Relaxed structures from a DFT study of a free-standing (001) film of 4 cation layers cut from non-polar orthorhombic (Pbcn) ZrO2; indexed on a 5.0 × 5.6 × 5.2 Å cell, bare

They can include metastable forms, forms that only their symmetry keeps from distorting, and reference structures, such as a clean host or a free molecule. Many lattices were held, and may come from another functional. Learned potentials proposed many of the starting structures, and made any amorphous part.

A film (16 O and 8 Zr atoms), relaxed in r2SCAN+rVV10:
24
Lattice="5.0287 0 0 0 5.615 0 0 0 23.4" pbc="T T F"
O 3.962 0.272 7.009
O 3.576 3.079 7.009
Zr 4.65 1.84 8.059
Zr 2.888 4.647 8.06
O 1.271 0.295 8.82
O 1.239 3.102 8.82
O 3.744 0.605 9.53
O 3.796 3.413 9.53
Zr 2.244 1.895 10.303
Zr 0.267 4.702 10.303
O 0.961 0.791 11.388
O 1.551 3.599 11.388
O 3.475 2.016 12.013
O 4.065 4.824 12.013
Zr 4.759 0.913 13.098
Zr 2.782 3.721 13.098
O 1.23 2.203 13.87
O 1.282 5.01 13.87
O 3.787 2.512 14.58
O 3.754 5.319 14.58
Zr 2.137 0.967 15.34
Zr 0.375 3.775 15.34
O 1.449 2.534 16.391
O 1.064 5.342 16.391

A film (16 O and 8 Zr atoms), relaxed in r2SCAN+rVV10:
24
Lattice="5.0287 0 0 0 5.615 0 0 0 23.8" pbc="T T F"
O 0.258 2.23 6.989
O 2.772 5.038 6.989
Zr 3.948 0.804 7.775
Zr 1.434 3.612 7.775
O 2.89 2.414 8.529
O 0.376 5.222 8.529
O 3.32 0.254 9.753
O 0.805 3.062 9.753
Zr 2.21 1.838 10.534
Zr 4.725 4.645 10.534
O 1.09 0.26 11.333
O 3.604 3.067 11.333
O 1.411 2.546 12.466
O 3.926 5.354 12.466
Zr 0.29 0.97 13.265
Zr 2.804 3.777 13.265
O 4.212 2.555 14.045
O 1.697 5.362 14.045
O 4.646 0.399 15.272
O 2.132 3.206 15.273
Zr 3.59 2.009 16.026
Zr 1.075 4.817 16.026
O 2.251 0.583 16.811
O 4.766 3.391 16.811
